Relaxed point defects in CuIn2Mg4AgAlLiS10 (C2)

Each is one defect in a periodic cell, named by the atoms that it adds and removes. Nearby atoms may have rearranged, and its site needn't be the most stable one. Unless it was free, the lattice is the bulk crystal's, which may come from another functional.

One interstitial S atom (Ag4Al4Cu4In8Li4Mg16S41, charge -2), loosely relaxed in r2SCAN:
81
Lattice="11.2283 0 0.009 5.6037 0 11.4188 -2.8123 -13.7793 5.7049" pbc="T T T"
S 9.872 -1.414 1.276
S 4.244 -1.313 1.357
In 8.247 -0.127 2.693
Mg 5.495 -2.813 2.814
Mg 11.22 -2.723 2.823
In 2.737 -5.61 2.885
In 8.296 -5.504 2.932
S 4.34 -9.728 4.053
S 6.807 -6.992 4.221
S 1.157 -6.813 4.343
S 4.16 -4.175 4.331
S 9.741 -4.019 4.291
S 6.782 -1.398 4.288
S 12.597 -1.355 4.309
S -1.499 -9.585 4.362
Ag 2.946 -8.226 5.481
Mg -0.008 -11.005 5.704
Mg 5.609 -11.036 5.711
Li 5.609 -5.549 5.712
Li 11.22 -5.265 5.716
Mg 2.877 -2.622 5.719
Mg 8.341 -2.626 5.702
Cu 11.228 -0.085 5.723
Cu -2.741 -13.762 5.792
Ag 8.271 -8.225 5.948
S 4.029 -12.409 7.001
S 1.482 -9.588 7.05
S -1.496 -12.361 7.145
S 10.058 -6.812 7.082
S 7.06 -4.177 7.094
S 12.706 -4.017 7.138
S 4.435 -1.397 7.135
S 9.848 -1.359 7.123
S 4.409 -6.991 7.202
S 6.873 -9.728 7.372
Al 11.456 -8.168 8.289
In 8.478 -5.614 8.544
In 2.918 -5.505 8.49
In 0.008 -13.697 8.575
Mg 2.802 -10.973 8.607
Al 5.62 -8.327 8.596
Mg 5.722 -2.813 8.606
Mg 11.225 -2.727 8.608
In 14.199 -0.129 8.74
Mg 8.43 -11.017 8.906
S 10.243 -9.409 9.544
S 12.614 -6.897 9.779
S 6.889 -12.767 9.899
S 4.386 -9.639 9.949
S 6.894 -6.959 9.885
S 4.294 -4.18 10.044
S 9.822 -4.162 10.04
S 1.419 -12.356 10.114
S 6.973 -1.313 10.066
S 12.571 -1.414 10.154
Cu 2.795 -13.719 11.414
Mg 5.914 -10.993 11.445
Mg 10.904 -10.988 11.394
S 8.409 -10.775 11.42
Ag 2.797 -8.285 11.417
Ag 8.396 -8.25 11.437
Li 11.214 -5.663 11.354
Mg 14.023 -2.853 11.425
Mg 8.41 -2.726 11.422
Li 5.604 -5.656 11.489
S 4.171 -12.358 12.717
S 6.998 -4.159 12.805
S 12.525 -4.181 12.794
S 9.937 -12.762 12.943
S 12.432 -9.636 12.892
S 9.92 -6.96 12.964
S 4.207 -6.894 13.063
S 6.574 -9.415 13.301
Mg 8.39 -11.021 13.935
Mg 2.788 -10.972 14.221
Al 11.198 -8.328 14.248
In 5.584 -13.698 14.257
Al 5.363 -8.168 14.551
S 7.087 -12.362 15.686
S 12.793 -12.408 15.839
Cu 8.333 -13.761 17.042

One interstitial S atom (Ag4Al4Cu4In8Li4Mg16S41, charge -1, atomic moments summing to 0.8 μB), relaxed in r2SCAN:
81
Lattice="11.2283 0 0.009 5.6037 0 11.4188 -2.8123 -13.7793 5.7049" pbc="T T T"
S 9.876 -1.437 1.26
S 4.242 -1.309 1.377
In 8.179 -0.214 2.618
Mg 5.485 -2.828 2.831
In 2.747 -5.597 2.876
In 8.331 -5.516 2.942
Mg 11.232 -2.698 2.852
S 4.332 -9.691 4.086
S 6.823 -6.987 4.228
S -1.402 -9.594 4.26
S 1.184 -6.851 4.31
S 4.133 -4.159 4.344
S 9.771 -4.026 4.303
S 6.781 -1.412 4.298
S 12.548 -1.255 4.362
Ag 2.883 -8.28 5.57
Mg -0.006 -10.997 5.708
Mg 5.607 -11.026 5.712
Li 5.608 -5.534 5.711
Li 11.219 -5.333 5.715
Mg 2.832 -2.611 5.723
Mg 8.382 -2.611 5.702
Cu -2.739 -13.775 5.786
Ag 8.335 -8.29 5.856
S 4.017 -12.402 6.987
S -1.495 -12.36 7.134
S 10.031 -6.853 7.113
S 7.085 -4.163 7.079
S 12.67 -4.03 7.129
S 4.435 -1.413 7.126
S 9.897 -1.258 7.072
S 1.395 -9.594 7.153
S 4.394 -6.983 7.198
S 6.88 -9.691 7.341
Al 11.383 -8.159 8.388
In 8.469 -5.599 8.549
In 2.884 -5.514 8.485
In 0.009 -13.685 8.579
Mg 2.812 -10.978 8.615
Al 5.623 -8.299 8.583
Mg 5.731 -2.831 8.59
Mg 11.213 -2.7 8.58
Mg 8.398 -11.029 8.824
In 14.265 -0.214 8.815
S 10.138 -9.409 9.673
S 6.787 -12.734 9.785
S 12.584 -6.887 9.822
S 4.381 -9.617 9.929
S 6.914 -6.972 9.897
S 4.286 -4.189 10.018
S 9.818 -4.131 10.024
S 6.974 -1.31 10.047
S 1.429 -12.357 10.12
S 12.568 -1.435 10.173
Cu 2.796 -13.731 11.417
Cu 8.409 -13.442 11.422
S 8.41 -11.095 11.42
Mg 5.842 -11.011 11.405
Mg 10.977 -11.015 11.44
Ag 8.415 -8.426 11.415
Ag 2.794 -8.292 11.419
Li 11.197 -5.619 11.377
Mg 14.023 -2.898 11.425
Mg 8.409 -2.71 11.421
Li 5.622 -5.617 11.465
S 4.163 -12.354 12.714
S 12.534 -4.191 12.824
S 7.002 -4.129 12.82
S 12.435 -9.617 12.915
S 9.904 -6.972 12.946
S 4.234 -6.884 13.018
S 10.032 -12.734 13.06
S 6.685 -9.403 13.166
Mg 8.42 -11.026 14.017
Mg 2.779 -10.976 14.217
In 5.582 -13.687 14.253
Al 11.193 -8.3 14.261
Al 5.437 -8.155 14.451
S 7.085 -12.359 15.698
S 12.803 -12.401 15.855
Cu 8.329 -13.774 17.048

One interstitial Ag atom (Ag5Al4Cu4In8Li4Mg16S40, charge +1), relaxed in r2SCAN:
81
Lattice="11.2283 0 0.009 5.6037 0 11.4188 -2.8123 -13.7793 5.7049" pbc="T T T"
S 4.323 -1.243 1.326
S 9.872 -1.308 1.368
In 2.797 -5.723 2.848
Ag 2.808 -2.651 2.836
Mg 5.713 -2.744 2.83
In 8.412 -5.579 2.853
Mg 11.115 -2.743 2.872
S -1.302 -9.613 4.147
S 4.331 -9.614 4.152
S 1.233 -7.001 4.217
S 6.861 -6.96 4.186
S 4.217 -4.178 4.33
S 9.795 -4.149 4.337
S 6.954 -1.308 4.334
S 12.509 -1.247 4.369
Mg -0.016 -10.985 5.681
Mg 5.604 -10.998 5.698
Ag 2.81 -8.342 5.728
Ag 8.404 -8.299 5.705
Li 11.208 -5.56 5.715
Mg 8.401 -2.704 5.717
Li 5.657 -5.596 5.763
Mg 2.78 -2.687 5.784
S -1.534 -12.38 7.012
S 4.117 -12.388 7.056
S 12.611 -4.152 7.099
S 7.01 -4.13 7.106
S 4.28 -1.31 7.084
S 9.869 -1.336 7.102
S 6.866 -9.602 7.242
S 4.332 -6.962 7.224
S 9.954 -6.967 7.221
S 1.252 -9.626 7.251
In -0.01 -13.546 8.549
In 5.6 -13.712 8.555
Mg 2.81 -10.961 8.559
Mg 8.393 -10.963 8.551
Al 5.602 -8.274 8.557
Al 11.216 -8.278 8.561
In 2.789 -5.571 8.56
In 8.413 -5.569 8.552
Mg 5.598 -2.757 8.556
Mg 11.214 -2.77 8.559
S 4.335 -9.6 9.872
S 9.948 -9.623 9.861
S 6.876 -6.966 9.89
S 12.479 -6.968 9.902
S 4.189 -4.131 10.01
S 9.818 -4.149 10.024
S 6.92 -1.308 10.024
S 12.561 -1.336 10.016
S 1.508 -12.377 10.089
S 7.086 -12.391 10.053
Li 5.543 -5.599 11.346
Mg 8.417 -2.684 11.326
Cu 2.804 -13.774 11.417
Mg 5.598 -10.998 11.411
Mg 11.218 -10.983 11.428
Ag 2.797 -8.298 11.416
Ag 8.397 -8.34 11.395
Li 11.223 -5.558 11.405
Mg 14.026 -2.702 11.405
Cu 8.303 -13.679 11.516
S 4.113 -12.404 12.752
S 9.738 -12.395 12.769
S 6.98 -4.18 12.786
S 12.636 -4.149 12.786
S 4.341 -6.956 12.93
S 9.97 -6.995 12.899
S 6.867 -9.614 12.96
S 12.501 -9.613 12.967
In 5.588 -13.723 14.257
In 11.219 -13.724 14.271
Mg 2.787 -11.006 14.262
Mg 8.403 -10.986 14.262
Al 5.58 -8.297 14.261
Al 11.223 -8.295 14.271
S 7.07 -12.393 15.758
S 12.693 -12.407 15.779
Cu 8.508 -13.674 17.009
Cu 14.003 -13.776 17.116

One interstitial Mg atom (Ag4Al4Cu4In8Li4Mg17S40, charge +2), relaxed in r2SCAN:
81
Lattice="11.2283 0 0.009 5.6037 0 11.4188 -2.8123 -13.7793 5.7049" pbc="T T T"
Cu 5.617 -0.04 0.023
S 4.268 -1.339 1.395
S 9.856 -1.303 1.362
In 8.417 -5.491 2.86
In 2.805 -5.201 2.855
Mg 5.653 -2.689 2.869
Mg 11.18 -2.687 2.851
S 4.337 -9.647 4.078
S 1.293 -6.94 4.097
S -1.323 -9.621 4.188
S 6.919 -6.942 4.221
S 9.854 -4.135 4.323
S 12.566 -1.337 4.324
S 4.261 -4.064 4.384
S 6.977 -1.301 4.356
Cu 8.392 -13.758 5.714
Mg -0.032 -11.038 5.722
Li 5.63 -5.555 5.738
Mg 8.436 -2.702 5.715
Cu 11.217 -0.039 5.7
Mg 5.614 -11.065 5.771
Ag 2.814 -8.317 5.82
Ag 8.411 -8.308 5.771
Li 11.214 -5.53 5.76
Mg 2.797 -2.642 5.752
S -1.509 -12.421 7.059
S 4.091 -12.417 7.062
S 7.024 -4.137 7.091
S 12.635 -4.131 7.094
S 4.322 -1.318 7.091
S 9.893 -1.328 7.098
S 1.243 -9.627 7.25
S 9.962 -6.953 7.233
S 4.353 -6.942 7.231
S 6.864 -9.621 7.258
In -0.008 -13.732 8.561
In 5.606 -13.725 8.565
Mg 2.792 -10.996 8.569
Mg 8.419 -10.999 8.559
Al 5.603 -8.28 8.563
Al 11.218 -8.267 8.568
In 2.791 -5.541 8.568
In 8.417 -5.541 8.561
Mg 5.605 -2.785 8.563
Mg 11.219 -2.766 8.568
In 8.369 -0.015 8.552
In 14.067 -0.015 8.585
S 4.344 -9.617 9.873
S 9.965 -9.628 9.879
S 12.476 -6.954 9.903
S 6.853 -6.942 9.894
S 4.185 -4.136 10.036
S 9.801 -4.13 10.044
S 6.888 -1.318 10.038
S 12.545 -1.329 10.041
S 1.492 -12.418 10.06
S 7.121 -12.417 10.068
Ag 8.383 -8.325 11.3
Cu 2.817 -13.757 11.417
Mg 5.594 -11.066 11.356
Mg 11.239 -11.039 11.406
Ag 2.795 -8.303 11.364
Li 5.578 -5.553 11.387
Li 11.226 -5.528 11.373
Mg 13.999 -2.706 11.423
Mg 8.409 -2.643 11.378
S 9.787 -12.49 12.726
S 6.946 -4.065 12.748
S 4.136 -12.393 12.764
S 12.582 -4.137 12.817
S 12.529 -9.622 12.94
S 4.293 -6.939 12.907
S 9.915 -6.941 13.028
S 6.872 -9.648 13.052
Mg 8.407 -11.338 14.273
Mg 2.792 -11.035 14.268
Al 5.418 -8.27 14.272
Mg 8.407 -8.299 14.273
Al 11.393 -8.268 14.273
S 7.027 -12.489 15.822
S 12.677 -12.394 15.783

One interstitial Mg atom (Ag4Al4Cu4In8Li4Mg17S40, charge +1, atomic moments summing to 0.7 μB), relaxed in r2SCAN:
81
Lattice="11.2283 0 0.009 5.6037 0 11.4188 -2.8123 -13.7793 5.7049" pbc="T T T"
Cu 5.623 -0.034 0.025
S 4.273 -1.34 1.383
S 9.83 -1.268 1.368
In 2.8 -5.141 2.829
In 8.419 -5.521 2.859
Mg 5.678 -2.674 2.869
Mg 11.144 -2.662 2.858
S 4.326 -9.599 4.048
S -1.383 -9.729 4.216
S 1.136 -7.082 4.245
S 6.916 -6.989 4.184
S 9.828 -4.131 4.324
S 12.557 -1.337 4.34
S 4.341 -3.958 4.431
S 6.995 -1.276 4.353
Mg -0.018 -11.066 5.731
Mg 5.569 -11.005 5.742
Li 5.632 -5.547 5.692
Mg 8.416 -2.71 5.716
Cu 11.21 -0.031 5.7
Ag 2.785 -8.31 5.837
Ag 8.422 -8.294 5.761
Li 11.189 -5.529 5.761
Mg 2.823 -2.63 5.755
S -1.503 -12.448 7.057
S 4.081 -12.387 7.058
S 7.022 -4.15 7.105
S 12.633 -4.124 7.082
S 9.904 -1.351 7.087
S 4.309 -1.287 7.124
S 4.368 -6.95 7.217
S 1.243 -9.658 7.272
S 6.863 -9.619 7.253
S 9.949 -6.957 7.256
Mg 8.421 -11.009 8.534
In 2.795 -5.544 8.537
In 8.41 -0.006 8.534
In -0.011 -13.763 8.562
In 5.6 -13.681 8.569
Mg 2.788 -11.004 8.597
Al 5.606 -8.28 8.564
Al 11.219 -8.283 8.569
In 8.41 -5.544 8.589
Mg 5.603 -2.782 8.563
Mg 11.217 -2.783 8.572
In 14.027 -0.004 8.602
S 9.971 -9.664 9.854
S 4.347 -9.615 9.877
S 6.843 -6.95 9.915
S 12.488 -6.959 9.883
S 4.179 -4.147 10.021
S 6.893 -1.283 10.002
S 1.487 -12.449 10.061
S 7.124 -12.388 10.075
S 9.794 -4.123 10.06
S 12.534 -1.347 10.052
Ag 8.428 -8.315 11.283
Cu 2.821 -13.766 11.427
Mg 11.23 -11.067 11.401
Mg 5.639 -11 11.39
Ag 2.79 -8.287 11.371
Li 5.572 -5.542 11.428
Li 11.245 -5.53 11.374
Mg 14.016 -2.708 11.426
Mg 8.374 -2.624 11.373
S 9.756 -12.474 12.744
S 4.181 -12.403 12.736
S 6.838 -3.936 12.689
S 12.605 -4.134 12.816
S 12.608 -9.739 12.913
S 10.094 -7.103 12.871
S 4.301 -6.983 12.942
S 6.89 -9.597 13.085
Al 11.445 -8.342 14.183
Mg 8.408 -11.236 14.276
Mg 2.799 -11.143 14.274
Mg 8.415 -8.084 14.271
Al 5.381 -8.33 14.363
S 7.057 -12.477 15.805
S 12.632 -12.403 15.812
Cu 13.99 -13.763 17.122

One interstitial Al atom (Ag4Al5Cu4In8Li4Mg16S40, charge +3), loosely relaxed in r2SCAN:
81
Lattice="11.2283 0 0.009 5.6037 0 11.4188 -2.8123 -13.7793 5.7049" pbc="T T T"
S 9.867 -1.301 1.348
S 4.123 -1.458 1.562
In 2.814 -5.958 2.844
In 8.429 -5.633 2.848
Mg 5.881 -2.778 2.843
Mg 10.974 -2.767 2.867
Al 2.811 -2.75 2.854
S -1.321 -9.616 4.148
S 4.337 -9.629 4.144
S 1.502 -1.453 4.148
S 1.215 -7.05 4.247
S 6.837 -6.946 4.177
S 4.087 -4.071 4.164
S 9.781 -4.187 4.355
S 6.986 -1.303 4.356
Mg -0.012 -10.962 5.665
Mg 5.591 -11.007 5.708
Ag 2.828 -8.385 5.739
Ag 8.387 -8.281 5.698
Li 11.211 -5.573 5.725
Mg 8.405 -2.727 5.734
Li 5.724 -5.671 5.839
Mg 2.802 -2.701 5.929
S -1.548 -12.377 6.984
S 4.091 -12.412 7.072
S 12.622 -4.197 7.114
S 7.011 -4.146 7.105
S 9.879 -1.376 7.12
S 4.317 -1.301 7.101
S 6.861 -9.603 7.224
S 4.33 -6.979 7.224
S 9.973 -6.99 7.206
S 1.261 -9.651 7.256
Mg 8.391 -10.932 8.534
In 8.429 -5.606 8.525
In 5.61 -13.704 8.554
In 0.003 -13.346 8.554
Mg 2.836 -10.931 8.577
Al 5.616 -8.284 8.557
Al 11.229 -8.292 8.56
In 2.803 -5.61 8.594
Mg 5.617 -2.774 8.558
Mg 11.228 -2.813 8.564
S 9.967 -9.651 9.854
S 4.372 -9.609 9.885
S 6.905 -6.98 9.888
S 12.489 -6.998 9.919
S 7.138 -12.417 10.038
S 9.831 -4.189 10.018
S 4.219 -4.144 10.011
S 12.58 -1.371 10.001
S 6.914 -1.298 10.015
S 1.551 -12.37 10.127
Mg 8.423 -2.694 11.197
Li 5.516 -5.664 11.273
Cu 2.831 -13.777 11.428
Mg 5.638 -11.012 11.405
Ag 8.403 -8.385 11.376
Ag 2.849 -8.29 11.418
Li 11.25 -5.573 11.388
Mg 14.049 -2.723 11.388
Mg 11.238 -10.955 11.45
Cu 8.114 -13.509 11.727
S 4.138 -12.411 12.74
S 9.769 -12.416 12.758
S 12.678 -4.188 12.765
S 10.016 -7.043 12.861
S 4.402 -6.946 12.93
S 6.895 -9.635 12.966
S 12.552 -9.615 12.967
S 7.138 -4.068 12.957
In 5.591 -13.727 14.241
In 11.242 -13.724 14.288
Mg 2.804 -11.032 14.261
Mg 8.419 -11.012 14.266
Al 5.578 -8.347 14.254
Al 11.256 -8.34 14.273
S 7.064 -12.415 15.769
S 12.696 -12.409 15.792
Cu 8.73 -13.495 16.792
Cu 14 -13.774 17.105

One interstitial Al atom (Ag4Al5Cu4In8Li4Mg16S40, charge +2, atomic moments summing to 0.7 μB), relaxed in r2SCAN:
81
Lattice="11.2283 0 0.009 5.6037 0 11.4188 -2.8123 -13.7793 5.7049" pbc="T T T"
S 9.836 -1.26 1.339
S 4.124 -1.471 1.554
In 2.752 -6.161 2.768
Al 2.802 -2.811 2.837
Mg 10.968 -2.722 2.838
In 8.43 -5.63 2.855
Mg 5.868 -2.756 2.875
S 4.369 -9.616 4.126
S 1.51 -1.468 4.145
S -1.381 -9.707 4.16
S 6.862 -6.972 4.181
S 4.136 -4.002 4.188
S 9.787 -4.162 4.34
S 1.071 -7.171 4.391
S 7.005 -1.28 4.366
Mg 0.004 -10.958 5.676
Mg 5.581 -10.985 5.714
Ag 2.842 -8.384 5.73
Ag 8.417 -8.288 5.706
Li 5.632 -5.6 5.717
Li 11.202 -5.554 5.736
Mg 8.407 -2.73 5.733
Cu 5.633 -0.002 5.728
Mg 2.856 -2.698 5.899
S -1.532 -12.381 6.983
S 4.078 -12.388 7.08
S 6.992 -4.153 7.088
S 12.658 -4.179 7.113
S 9.9 -1.384 7.107
S 4.31 -1.28 7.13
S 6.867 -9.6 7.235
S 4.353 -6.971 7.207
S 9.961 -6.975 7.226
S 1.264 -9.652 7.277
Mg 8.409 -10.934 8.521
In 8.4 -5.609 8.534
In 5.604 -13.679 8.558
In 0.004 -13.401 8.553
Mg 2.822 -10.931 8.601
Al 5.621 -8.27 8.558
Al 11.23 -8.28 8.565
In 2.83 -5.611 8.583
Mg 5.614 -2.775 8.559
Mg 11.233 -2.83 8.558
S 9.961 -9.645 9.846
S 4.366 -9.591 9.882
S 6.89 -6.977 9.916
S 12.505 -6.978 9.903
S 7.138 -12.39 10.036
S 4.237 -4.155 10.03
S 9.804 -4.172 10.01
S 12.561 -1.382 10.012
S 6.915 -1.26 9.971
S 1.535 -12.381 10.128
Mg 8.383 -2.665 11.193
Mg 5.644 -10.977 11.404
Mg 11.23 -10.951 11.442
Ag 8.409 -8.362 11.42
Ag 2.828 -8.274 11.423
Li 5.602 -5.598 11.393
Li 11.265 -5.547 11.382
Mg 14.052 -2.725 11.392
Cu 8.104 -13.492 11.72
S 4.172 -12.424 12.713
S 10.203 -7.158 12.748
S 9.755 -12.401 12.765
S 12.679 -4.164 12.786
S 4.391 -6.966 12.949
S 7.04 -3.921 12.871
S 12.624 -9.707 12.958
S 6.865 -9.614 12.993
In 5.627 -13.719 14.222
Al 11.336 -8.378 14.225
In 11.21 -13.726 14.298
Mg 2.807 -11.138 14.262
Mg 8.419 -10.974 14.267
Al 5.518 -8.373 14.327
S 7.081 -12.402 15.764
S 12.657 -12.425 15.812
Cu 8.726 -13.499 16.813
Cu 2.781 -13.769 17.091

One interstitial In atom (Ag4Al4Cu4In9Li4Mg16S40, charge +3), loosely relaxed in r2SCAN:
81
Lattice="11.2283 0 0.009 5.6037 0 11.4188 -2.8123 -13.7793 5.7049" pbc="T T T"
S 4.255 -1.266 1.415
S 9.851 -1.295 1.353
Mg 5.906 -2.744 2.822
In 2.807 -5.927 2.863
In 8.419 -5.637 2.861
Mg 10.933 -2.748 2.896
In 2.804 -2.625 2.855
S -1.327 -9.603 4.146
S 4.321 -9.63 4.152
S 6.826 -6.944 4.196
S 4.155 -4.113 4.25
S 1.216 -7.045 4.257
S 12.586 -1.261 4.303
S 9.768 -4.192 4.373
S 6.989 -1.292 4.365
Mg -0.016 -10.955 5.646
Mg 5.579 -11.003 5.711
Ag 8.383 -8.284 5.703
Li 11.2 -5.584 5.733
Ag 2.815 -8.391 5.758
Li 5.702 -5.638 5.839
Mg 8.402 -2.721 5.751
Mg 2.769 -2.67 5.963
S -1.579 -12.349 6.963
S 4.084 -12.408 7.078
S 12.601 -4.195 7.116
S 7.012 -4.141 7.122
S 9.892 -1.361 7.108
S 4.307 -1.287 7.12
S 6.846 -9.596 7.227
S 4.321 -6.972 7.226
S 9.964 -7 7.217
S 1.25 -9.669 7.266
Mg 8.369 -10.92 8.541
In 8.427 -5.608 8.535
In 5.607 -13.684 8.563
In 0 -13.22 8.555
Mg 2.851 -10.917 8.588
Al 5.61 -8.269 8.562
Al 11.223 -8.301 8.568
In 2.789 -5.608 8.59
Mg 5.607 -2.774 8.565
Mg 11.221 -2.803 8.569
S 9.963 -9.661 9.863
S 4.371 -9.589 9.9
S 6.899 -6.974 9.899
S 12.484 -7.003 9.92
S 9.842 -4.197 10.022
S 4.204 -4.144 10.007
S 12.552 -1.362 10.03
S 6.909 -1.288 10.008
S 7.131 -12.408 10.05
S 1.569 -12.346 10.157
Mg 8.439 -2.679 11.166
Li 5.515 -5.644 11.284
Cu 2.829 -13.774 11.445
Mg 5.634 -11.001 11.414
Ag 8.402 -8.383 11.379
Ag 2.836 -8.281 11.434
Li 11.244 -5.587 11.403
Mg 14.039 -2.726 11.387
Mg 11.23 -10.952 11.478
Cu 8.265 -13.646 11.574
S 4.135 -12.402 12.747
S 9.759 -12.425 12.767
S 12.673 -4.193 12.767
S 9.999 -7.039 12.88
S 4.394 -6.939 12.936
S 7.057 -4.114 12.887
S 6.893 -9.631 12.975
S 12.542 -9.604 12.981
In 5.599 -13.721 14.235
In 11.22 -13.723 14.313
Mg 2.796 -11.025 14.268
Mg 8.41 -11.019 14.271
Al 5.579 -8.333 14.258
Al 11.241 -8.332 14.288
S 7.064 -12.425 15.777
S 12.686 -12.402 15.799
Cu 8.555 -13.649 16.973
Cu 13.99 -13.774 17.104

One interstitial In atom (Ag4Al4Cu4In9Li4Mg16S40, charge +1), loosely relaxed in r2SCAN:
81
Lattice="11.2283 0 0.009 5.6037 0 11.4188 -2.8123 -13.7793 5.7049" pbc="T T T"
Cu 5.567 -0.016 0.015
S 4.252 -1.339 1.395
S 9.873 -1.256 1.398
In 2.629 -5.546 2.835
In 8.428 -5.519 2.932
Mg 5.557 -2.786 2.879
Mg 11.158 -2.66 2.908
S 4.364 -9.605 4.137
S -1.373 -9.701 4.234
S 1.168 -7.006 4.269
S 4.105 -4.168 4.308
S 6.896 -1.348 4.344
S 7.055 -6.985 4.387
S 9.835 -4.098 4.372
S 12.529 -1.295 4.382
Ag 2.796 -8.349 5.646
Cu 8.407 -13.747 5.712
Mg -0.026 -11.071 5.727
Mg 5.551 -11.068 5.696
Li 5.582 -5.547 5.685
Li 11.189 -5.532 5.739
Mg 2.751 -2.716 5.714
Mg 8.392 -2.681 5.72
Cu 5.564 -0.043 5.717
Ag 8.474 -8.421 5.91
S -1.52 -12.418 7.091
S 4.07 -12.431 7.06
S 6.987 -4.124 7.085
S 12.563 -4.126 7.119
S 4.227 -1.348 7.082
S 9.862 -1.329 7.113
S 1.289 -9.646 7.202
S 4.269 -6.962 7.159
S 6.792 -9.676 7.265
S 9.974 -6.95 7.262
Al 5.478 -8.322 8.481
Al 11.274 -8.305 8.496
In 2.782 -5.53 8.52
In 8.409 -5.521 8.529
In -0.036 -13.767 8.576
In 5.534 -13.755 8.574
Mg 8.297 -11.067 8.561
Mg 2.762 -11.031 8.557
Mg 11.174 -2.757 8.598
Mg 5.594 -2.737 8.551
In 13.983 -0.002 8.567
S 6.705 -6.901 9.736
S 9.996 -9.719 9.773
S 4.266 -9.616 9.867
S 12.491 -6.987 9.89
S 4.132 -4.081 9.99
S 6.908 -1.304 10.035
S 1.475 -12.447 10.062
S 7.026 -12.438 10.101
S 9.769 -4.157 10.076
S 12.504 -1.327 10.059
Mg 5.498 -11.066 11.39
Mg 11.249 -11.1 11.449
Ag 10.158 -8.09 11.437
Li 5.455 -5.412 11.41
Li 11.397 -5.38 11.39
Mg 8.365 -2.662 11.425
Mg 14.036 -2.623 11.432
Cu 8.367 -13.775 11.45
Ag 2.809 -8.283 11.462
In 7.541 -7.435 12.096
S 4.063 -12.461 12.763
S 9.703 -12.413 12.777
S 6.893 -3.997 12.815
S 12.711 -4.049 12.869
S 6.728 -9.721 13.043
S 12.506 -9.628 12.994
S 4.342 -6.968 12.988
S 10.427 -6.642 13.26
In 5.585 -13.735 14.274
Mg 2.764 -11.082 14.281
Mg 8.417 -11.02 14.299
Al 5.476 -8.34 14.402
Al 11.41 -8.272 14.45
S 7.075 -12.422 15.782
S 12.645 -12.45 15.778

One interstitial In atom (Ag4Al4Cu4In9Li4Mg16S40, charge +2, atomic moments summing to 0.7 μB), relaxed in r2SCAN:
81
Lattice="11.2283 0 0.009 5.6037 0 11.4188 -2.8123 -13.7793 5.7049" pbc="T T T"
Cu 5.561 -0.004 0.016
S 4.253 -1.342 1.392
S 9.88 -1.288 1.384
In 8.442 -5.511 2.911
Mg 5.582 -2.75 2.882
Mg 11.176 -2.698 2.874
In 2.649 -5.419 3.009
S -1.365 -9.686 4.214
S 4.343 -9.613 4.164
S 1.216 -7.012 4.244
S 7.003 -6.962 4.317
S 4.171 -4.104 4.393
S 9.85 -4.115 4.359
S 6.919 -1.341 4.355
S 12.531 -1.32 4.354
Cu 8.402 -13.757 5.712
Mg -0.033 -11.072 5.72
Mg 5.563 -11.066 5.713
Ag 2.813 -8.339 5.695
Li 5.605 -5.556 5.726
Li 11.193 -5.553 5.737
Mg 8.411 -2.688 5.716
Cu 5.592 -0.024 5.725
Cu 11.193 -0.019 5.734
Ag 8.429 -8.39 5.847
Mg 2.75 -2.665 5.759
S -1.519 -12.424 7.08
S 4.084 -12.438 7.062
S 6.996 -4.123 7.098
S 12.563 -4.132 7.106
S 4.247 -1.313 7.099
S 9.866 -1.33 7.11
S 1.287 -9.655 7.199
S 9.955 -6.973 7.239
S 4.278 -6.947 7.205
S 6.804 -9.652 7.271
Mg 8.298 -11.081 8.543
Al 5.462 -8.347 8.499
Al 11.271 -8.311 8.479
In 2.758 -5.518 8.54
In 8.461 -5.482 8.508
In -0.032 -13.765 8.569
In 5.556 -13.766 8.569
Mg 2.77 -11.04 8.551
Mg 5.592 -2.728 8.558
Mg 11.185 -2.748 8.588
S 6.693 -6.852 9.74
S 9.995 -9.728 9.761
S 4.26 -9.625 9.891
S 12.46 -6.991 9.897
S 4.123 -4.072 9.993
S 1.486 -12.454 10.056
S 7.046 -12.449 10.093
S 9.792 -4.147 10.078
S 6.913 -1.319 10.053
S 12.497 -1.318 10.058
Mg 5.501 -11.102 11.37
Mg 11.245 -11.129 11.431
Ag 10.177 -8.1 11.429
Li 5.418 -5.416 11.397
Li 11.36 -5.389 11.403
Mg 8.38 -2.677 11.427
Mg 14.005 -2.631 11.431
Ag 2.795 -8.275 11.457
In 7.571 -7.533 12.006
S 4.074 -12.437 12.786
S 9.707 -12.429 12.769
S 6.941 -4.115 12.803
S 12.678 -4.076 12.868
S 6.739 -9.701 13.036
S 12.45 -9.597 12.97
S 4.351 -6.971 12.965
S 10.228 -6.651 13.27
In 5.581 -13.756 14.28
In 11.179 -13.766 14.295
Mg 2.739 -11.05 14.267
Mg 8.442 -11.049 14.307
Al 5.468 -8.315 14.397
Al 11.343 -8.282 14.447
S 7.065 -12.414 15.771
S 12.661 -12.428 15.786
